Relaxed structures from a DFT study of the Si vacancy at the Si core of the Lomer edge dislocation in SiC (F-43m)

They can include metastable forms and reference structures, such as a clean host or a free molecule. Learned potentials proposed many of the starting structures, and made any amorphous part.

The defect in the dipole's cell (C280Si279, charge -2), relaxed in r2SCAN:
559
Lattice="15.3561 -15.482 -1.5404 15.3562 15.482 1.5401 0 0 12.3218" pbc="T T T"
Si 15.318 -13.823 0
C 13.918 -12.655 0
C 16.97 -12.728 0
Si 15.75 -9.401 -0.001
Si 18.83 -9.447 -0.001
Si 12.737 -9.322 -0.001
Si 9.727 -9.208 -0.001
C 20.433 -8.354 0
C 14.277 -8.268 -0.001
C 17.315 -8.307 -0.001
C 8.187 -8.196 -0.001
C 11.271 -8.21 -0.001
Si 9.716 -5.16 -0.002
Si 6.653 -5.149 -0.003
Si 12.732 -5.073 0
Si 15.732 -4.992 0.001
Si 18.821 -4.952 0
Si 21.965 -4.883 0
Si 25.121 -4.881 0
C 8.195 -4.176 -0.007
C 5.181 -4.053 -0.004
C 11.193 -4.06 0
C 14.163 -3.909 0.001
C 17.214 -3.862 0
C 20.338 -3.792 0
C 26.749 -3.79 0
C 23.543 -3.693 0
Si 7.028 -1.048 -0.01
Si 9.317 -1.026 0.015
Si 4.19 -0.681 -0.004
Si 12.185 -0.672 0.003
Si 1.135 -0.584 -0.001
Si 15.244 -0.584 0.001
Si 18.35 -0.519 0.001
Si 28.738 -0.517 0
Si 21.546 -0.369 0
Si 25.538 -0.367 0
C 15.069 -14.908 1.541
Si 14.076 -11.567 1.54
Si 17.126 -11.635 1.54
C 18.759 -10.56 1.541
C 15.665 -10.492 1.54
C 12.678 -10.378 1.54
Si 8.186 -7.18 1.54
Si 11.271 -7.189 1.54
Si 14.287 -7.198 1.54
Si 17.326 -7.195 1.541
Si 20.435 -7.204 1.54
Si 23.544 -7.206 1.54
C 6.642 -6.175 1.538
C 9.737 -6.18 1.54
C 12.778 -6.121 1.54
C 15.788 -6.085 1.541
C 18.867 -6.077 1.541
C 21.988 -6.036 1.54
Si 8.18 -3.171 1.536
Si 5.262 -3.014 1.537
Si 11.12 -3.016 1.542
Si 14.037 -2.82 1.541
Si 17.094 -2.757 1.541
Si 20.253 -2.665 1.541
Si 26.834 -2.666 1.54
Si 23.541 -2.536 1.54
C 9.605 -2.05 1.541
C 3.933 -1.76 1.541
C 12.444 -1.759 1.539
C 15.464 -1.672 1.54
C 18.56 -1.614 1.54
C 28.531 -1.612 1.54
C 21.771 -1.482 1.54
C 25.316 -1.481 1.54
Si 6.228 1.43 1.543
Si 10.137 1.438 1.543
Si 3.052 1.593 1.539
Si 13.322 1.6 1.54
Si 16.411 1.663 1.54
Si 19.433 1.758 1.54
Si 27.651 1.756 1.54
Si 22.252 2.083 1.541
Si 24.831 2.083 1.54
C 8.192 2.414 1.542
C 4.779 2.659 1.544
C 11.594 2.658 1.54
C 14.759 2.757 1.54
C 17.812 2.829 1.54
C 20.699 3.046 1.541
C 26.386 3.045 1.54
C 23.542 3.32 1.54
Si 6.623 5.944 1.54
Si 9.753 5.948 1.54
Si 12.901 6.04 1.539
Si 15.982 6.086 1.539
Si 18.993 6.164 1.54
Si 22.001 6.276 1.54
C 8.188 7.113 1.54
C 11.3 7.132 1.54
C 14.417 7.178 1.539
C 17.454 7.218 1.539
C 20.46 7.275 1.539
Si 19.007 10.419 1.537
Si 12.914 10.535 1.54
Si 16.006 10.496 1.54
C 14.519 11.623 1.54
C 17.57 11.576 1.54
C 6.774 -2.039 1.557
Si 15.318 -13.823 3.081
C 13.918 -12.655 3.081
C 16.97 -12.728 3.081
Si 15.75 -9.401 3.082
Si 18.831 -9.447 3.082
Si 12.739 -9.323 3.081
Si 9.728 -9.208 3.081
C 20.433 -8.354 3.081
C 14.278 -8.268 3.081
C 17.315 -8.308 3.082
C 8.188 -8.197 3.081
C 11.273 -8.212 3.081
Si 6.651 -5.159 3.081
Si 9.723 -5.162 3.08
Si 12.734 -5.073 3.081
Si 15.732 -4.991 3.081
Si 18.821 -4.952 3.081
Si 21.965 -4.883 3.081
Si 25.12 -4.881 3.081
C 8.19 -4.178 3.08
C 5.179 -4.06 3.081
C 11.198 -4.062 3.08
C 14.164 -3.908 3.081
C 17.215 -3.862 3.081
C 20.339 -3.792 3.081
C 26.749 -3.79 3.081
C 23.543 -3.693 3.081
Si 7.036 -1.04 3.08
Si 9.333 -1.039 3.08
Si 4.183 -0.681 3.081
Si 12.193 -0.676 3.08
Si 1.131 -0.585 3.081
Si 15.247 -0.585 3.08
Si 18.352 -0.52 3.081
Si 28.736 -0.517 3.081
Si 21.547 -0.369 3.081
Si 25.537 -0.367 3.081
C 5.896 0.38 3.081
C 10.479 0.377 3.08
C 2.801 0.513 3.081
C 13.574 0.515 3.08
C 16.661 0.576 3.08
C 19.757 0.672 3.081
C 27.328 0.672 3.081
C 22.723 1.066 3.081
C 24.362 1.066 3.081
Si 8.19 3.579 3.08
Si 4.907 3.762 3.081
Si 11.467 3.764 3.08
Si 14.605 3.85 3.08
Si 17.654 3.916 3.08
Si 20.606 4.099 3.081
Si 26.478 4.098 3.08
Si 23.542 4.287 3.08
C 6.597 4.785 3.08
C 9.78 4.788 3.08
C 12.97 4.924 3.08
C 16.064 4.993 3.08
C 19.052 5.107 3.08
C 22.012 5.268 3.08
C 25.073 5.267 3.08
Si 11.297 8.281 3.08
Si 14.407 8.29 3.08
Si 17.446 8.287 3.08
Si 20.46 8.299 3.079
C 9.743 9.448 3.08
C 12.865 9.409 3.08
C 15.944 9.4 3.08
C 18.954 9.364 3.079
Si 14.641 12.724 3.08
Si 17.699 12.661 3.08
C 16.27 13.811 3.081
C 15.071 -14.908 4.621
Si 14.077 -11.568 4.622
Si 17.129 -11.639 4.623
C 18.764 -10.566 4.623
C 15.668 -10.494 4.622
C 12.679 -10.378 4.622
Si 8.186 -7.18 4.622
Si 11.271 -7.189 4.621
Si 14.287 -7.198 4.622
Si 17.327 -7.195 4.622
Si 20.436 -7.205 4.622
Si 23.544 -7.206 4.621
C 6.642 -6.175 4.623
C 9.737 -6.18 4.621
C 12.778 -6.121 4.621
C 15.788 -6.085 4.621
C 18.867 -6.077 4.621
C 21.988 -6.036 4.621
Si 8.18 -3.171 4.625
Si 5.262 -3.014 4.624
Si 11.12 -3.016 4.619
Si 14.037 -2.819 4.621
Si 17.094 -2.757 4.621
Si 20.253 -2.665 4.621
Si 26.834 -2.666 4.621
Si 23.541 -2.536 4.621
C 6.774 -2.038 4.604
C 9.605 -2.05 4.619
C 3.933 -1.759 4.62
C 12.444 -1.759 4.621
C 15.464 -1.672 4.621
C 18.56 -1.614 4.621
C 28.531 -1.612 4.621
C 21.771 -1.482 4.621
C 25.316 -1.481 4.621
Si 6.228 1.43 4.618
Si 10.137 1.438 4.617
Si 3.052 1.593 4.622
Si 13.322 1.6 4.62
Si 16.411 1.663 4.62
Si 19.433 1.758 4.621
Si 27.651 1.756 4.621
Si 22.252 2.083 4.621
Si 24.831 2.083 4.621
C 8.192 2.414 4.618
C 4.779 2.659 4.618
C 11.594 2.658 4.619
C 14.76 2.757 4.62
C 17.812 2.829 4.621
C 20.699 3.046 4.621
C 26.386 3.045 4.621
C 23.542 3.32 4.621
Si 6.623 5.944 4.621
Si 9.753 5.948 4.62
Si 12.901 6.04 4.621
Si 15.982 6.085 4.621
Si 18.993 6.164 4.621
Si 22.001 6.276 4.621
C 8.188 7.113 4.62
C 11.3 7.132 4.62
C 14.416 7.178 4.621
C 17.453 7.217 4.621
C 20.46 7.275 4.621
Si 19.001 10.411 4.621
Si 12.913 10.535 4.621
Si 16.004 10.494 4.621
C 14.518 11.622 4.621
C 17.569 11.575 4.621
Si 9.317 -1.026 6.145
C 5.894 0.38 6.14
Si 15.324 -13.824 6.162
C 13.921 -12.657 6.162
C 16.979 -12.734 6.162
Si 18.833 -9.45 6.163
Si 15.751 -9.402 6.162
Si 12.738 -9.322 6.162
Si 9.727 -9.208 6.162
C 20.434 -8.356 6.162
C 14.278 -8.268 6.162
C 17.316 -8.309 6.162
C 8.187 -8.196 6.162
C 11.271 -8.21 6.162
Si 9.716 -5.16 6.163
Si 6.653 -5.149 6.164
Si 12.732 -5.073 6.161
Si 15.732 -4.991 6.161
Si 18.821 -4.952 6.162
Si 21.965 -4.883 6.161
Si 25.121 -4.881 6.161
C 8.195 -4.176 6.168
C 5.181 -4.053 6.165
C 11.193 -4.06 6.16
C 14.163 -3.909 6.16
C 17.214 -3.862 6.161
C 20.338 -3.792 6.161
C 26.749 -3.79 6.161
C 23.543 -3.693 6.161
Si 7.029 -1.047 6.17
Si 4.19 -0.681 6.165
Si 12.185 -0.672 6.157
Si 1.135 -0.584 6.163
Si 15.244 -0.584 6.16
Si 18.35 -0.519 6.161
Si 28.738 -0.516 6.161
Si 21.546 -0.369 6.161
Si 25.538 -0.367 6.161
C 10.473 0.382 6.159
C 2.804 0.511 6.16
C 13.569 0.515 6.16
C 16.658 0.576 6.161
C 19.755 0.673 6.161
C 27.329 0.672 6.161
C 22.722 1.066 6.161
C 24.361 1.066 6.161
Si 8.188 3.581 6.157
Si 4.915 3.751 6.163
Si 11.461 3.76 6.161
Si 14.602 3.848 6.161
Si 17.652 3.916 6.161
Si 20.606 4.098 6.161
Si 26.478 4.098 6.161
Si 23.542 4.286 6.161
C 6.598 4.783 6.16
C 9.778 4.788 6.159
C 12.967 4.921 6.162
C 16.062 4.991 6.162
C 19.051 5.106 6.162
C 22.011 5.268 6.161
C 25.074 5.267 6.161
Si 11.297 8.281 6.161
Si 14.407 8.291 6.161
Si 17.446 8.288 6.162
Si 20.46 8.299 6.162
C 9.743 9.448 6.161
C 12.865 9.409 6.161
C 15.944 9.4 6.162
C 18.954 9.364 6.162
Si 14.641 12.724 6.162
Si 17.699 12.661 6.162
C 16.27 13.811 6.161
C 15.082 -14.91 7.701
Si 14.078 -11.568 7.701
Si 17.131 -11.64 7.701
C 18.768 -10.57 7.702
C 15.669 -10.495 7.702
C 12.679 -10.379 7.701
Si 8.184 -7.179 7.702
Si 11.268 -7.186 7.702
Si 14.286 -7.197 7.701
Si 17.326 -7.195 7.702
Si 20.436 -7.205 7.701
Si 23.544 -7.206 7.701
C 6.642 -6.173 7.704
C 9.734 -6.177 7.704
C 12.776 -6.12 7.702
C 15.787 -6.085 7.701
C 18.867 -6.077 7.702
C 21.988 -6.037 7.701
Si 8.135 -3.128 7.713
Si 5.302 -2.966 7.71
Si 11.115 -3.023 7.698
Si 14.037 -2.825 7.699
Si 17.092 -2.758 7.701
Si 20.252 -2.665 7.702
Si 26.835 -2.665 7.701
Si 23.542 -2.536 7.701
C 6.789 -2.003 7.656
C 9.591 -2.039 7.692
C 3.934 -1.757 7.7
C 12.437 -1.765 7.695
C 15.459 -1.672 7.7
C 18.557 -1.613 7.701
C 28.533 -1.612 7.701
C 21.77 -1.482 7.701
C 25.317 -1.48 7.701
Si 6.259 1.379 7.701
Si 10.083 1.454 7.683
Si 3.066 1.584 7.707
Si 13.302 1.602 7.696
Si 16.404 1.663 7.7
Si 19.43 1.758 7.701
Si 27.653 1.756 7.701
Si 22.251 2.083 7.701
Si 24.831 2.083 7.701
C 8.203 2.412 7.69
C 4.797 2.64 7.701
C 11.574 2.648 7.703
C 14.749 2.753 7.702
C 17.807 2.828 7.701
C 20.697 3.045 7.702
C 26.387 3.044 7.701
C 23.542 3.319 7.701
Si 6.624 5.94 7.702
Si 9.752 5.947 7.701
Si 12.9 6.04 7.702
Si 15.981 6.086 7.702
Si 18.992 6.164 7.702
Si 22.001 6.276 7.702
C 8.188 7.112 7.701
C 11.299 7.132 7.701
C 14.416 7.178 7.702
C 17.454 7.218 7.703
C 20.46 7.275 7.702
Si 19.008 10.419 7.704
Si 12.914 10.535 7.702
Si 16.006 10.496 7.702
C 14.519 11.623 7.702
C 17.57 11.576 7.702
Si 15.324 -13.824 9.241
C 13.921 -12.657 9.241
C 16.979 -12.734 9.241
Si 18.832 -9.45 9.24
Si 15.751 -9.402 9.241
Si 12.738 -9.322 9.241
Si 9.727 -9.208 9.241
C 20.434 -8.356 9.241
C 14.278 -8.268 9.241
C 17.316 -8.309 9.241
C 8.187 -8.197 9.241
C 11.271 -8.211 9.241
Si 9.708 -5.152 9.241
Si 6.649 -5.142 9.241
Si 12.729 -5.073 9.241
Si 15.731 -4.992 9.241
Si 18.82 -4.952 9.242
Si 21.965 -4.883 9.242
Si 25.121 -4.881 9.241
C 8.184 -4.16 9.241
C 11.19 -4.058 9.241
C 5.19 -4.038 9.241
C 14.16 -3.908 9.241
C 17.212 -3.862 9.241
C 20.338 -3.792 9.242
C 26.75 -3.79 9.241
C 23.543 -3.693 9.242
Si 9.354 -1.135 9.241
Si 4.264 -0.697 9.242
Si 12.188 -0.716 9.241
Si 1.153 -0.585 9.242
Si 15.237 -0.591 9.241
Si 18.346 -0.521 9.242
Si 28.743 -0.517 9.241
Si 21.546 -0.37 9.242
Si 25.539 -0.367 9.241
C 5.866 0.403 9.241
C 10.311 0.395 9.241
C 2.836 0.497 9.242
C 13.529 0.519 9.241
C 16.645 0.577 9.241
C 19.75 0.673 9.241
C 27.333 0.672 9.242
C 22.721 1.065 9.242
C 24.362 1.066 9.241
Si 8.192 3.574 9.241
Si 4.919 3.741 9.242
Si 11.457 3.759 9.241
Si 14.599 3.848 9.241
Si 17.651 3.916 9.241
Si 20.605 4.098 9.242
Si 26.479 4.097 9.241
Si 23.541 4.286 9.241
C 6.601 4.778 9.242
C 9.777 4.788 9.241
C 12.964 4.92 9.241
C 16.061 4.991 9.241
C 19.05 5.105 9.242
C 22.011 5.267 9.242
C 25.074 5.266 9.241
Si 11.297 8.281 9.241
Si 14.408 8.291 9.242
Si 17.449 8.291 9.243
Si 20.461 8.302 9.243
C 9.743 9.448 9.242
C 12.866 9.409 9.241
C 15.945 9.401 9.242
C 18.957 9.369 9.244
Si 14.645 12.726 9.242
Si 17.71 12.666 9.242
C 16.275 13.81 9.241
C 15.071 -14.909 10.782
Si 14.077 -11.568 10.781
Si 17.129 -11.639 10.78
C 18.764 -10.566 10.78
C 15.667 -10.494 10.781
C 12.679 -10.379 10.781
Si 8.184 -7.179 10.78
Si 11.268 -7.186 10.78
Si 14.286 -7.197 10.781
Si 17.326 -7.195 10.781
Si 20.436 -7.205 10.781
Si 23.544 -7.206 10.782
C 6.642 -6.173 10.779
C 9.734 -6.177 10.779
C 12.776 -6.12 10.781
C 15.787 -6.085 10.781
C 18.867 -6.077 10.781
C 21.988 -6.037 10.782
Si 8.135 -3.128 10.77
Si 5.302 -2.966 10.773
Si 11.115 -3.023 10.784
Si 14.037 -2.825 10.784
Si 17.092 -2.758 10.782
Si 20.252 -2.666 10.782
Si 26.835 -2.665 10.781
Si 23.542 -2.536 10.782
C 6.788 -2.003 10.827
C 9.591 -2.039 10.79
C 3.934 -1.758 10.784
C 12.437 -1.766 10.787
C 15.459 -1.672 10.782
C 18.557 -1.613 10.782
C 28.533 -1.612 10.782
C 21.77 -1.482 10.782
C 25.317 -1.48 10.782
Si 6.259 1.379 10.782
Si 10.083 1.453 10.799
Si 3.065 1.584 10.776
Si 13.302 1.601 10.786
Si 16.404 1.663 10.782
Si 19.43 1.758 10.782
Si 27.653 1.756 10.782
Si 22.251 2.083 10.782
Si 24.831 2.083 10.782
C 8.203 2.412 10.792
C 4.797 2.64 10.782
C 11.574 2.648 10.778
C 14.749 2.753 10.78
C 17.807 2.828 10.781
C 20.697 3.045 10.782
C 26.387 3.044 10.781
C 23.542 3.319 10.782
Si 6.624 5.94 10.781
Si 9.752 5.947 10.782
Si 12.9 6.04 10.781
Si 15.982 6.086 10.781
Si 18.993 6.164 10.782
Si 22 6.276 10.782
C 8.188 7.112 10.782
C 11.299 7.132 10.781
C 14.416 7.178 10.781
C 17.454 7.218 10.781
C 20.46 7.274 10.782
Si 19.015 10.429 10.782
Si 12.915 10.536 10.782
Si 16.009 10.498 10.782
C 14.521 11.623 10.782
C 17.573 11.579 10.782
C 5.894 0.38 12.343
C 10.473 0.382 12.323
C 2.804 0.511 12.324
C 13.569 0.515 12.321
C 16.658 0.576 12.321
C 19.755 0.672 12.322
C 27.329 0.672 12.322
C 22.722 1.066 12.322
C 24.361 1.066 12.322
Si 8.188 3.581 12.326
Si 4.915 3.751 12.32
Si 11.461 3.76 12.321
Si 14.602 3.848 12.321
Si 17.652 3.916 12.321
Si 20.605 4.098 12.322
Si 26.478 4.098 12.322
Si 23.541 4.286 12.322
C 6.598 4.783 12.323
C 9.778 4.788 12.323
C 12.967 4.921 12.32
C 16.062 4.991 12.32
C 19.051 5.106 12.321
C 22.011 5.267 12.322
C 25.074 5.266 12.322
Si 11.298 8.281 12.322
Si 14.408 8.291 12.321
Si 17.449 8.291 12.32
Si 20.461 8.302 12.321
C 9.743 9.448 12.322
C 12.866 9.409 12.322
C 15.946 9.401 12.321
C 18.957 9.369 12.319
Si 14.645 12.726 12.322
Si 17.71 12.666 12.321
C 16.275 13.81 12.322
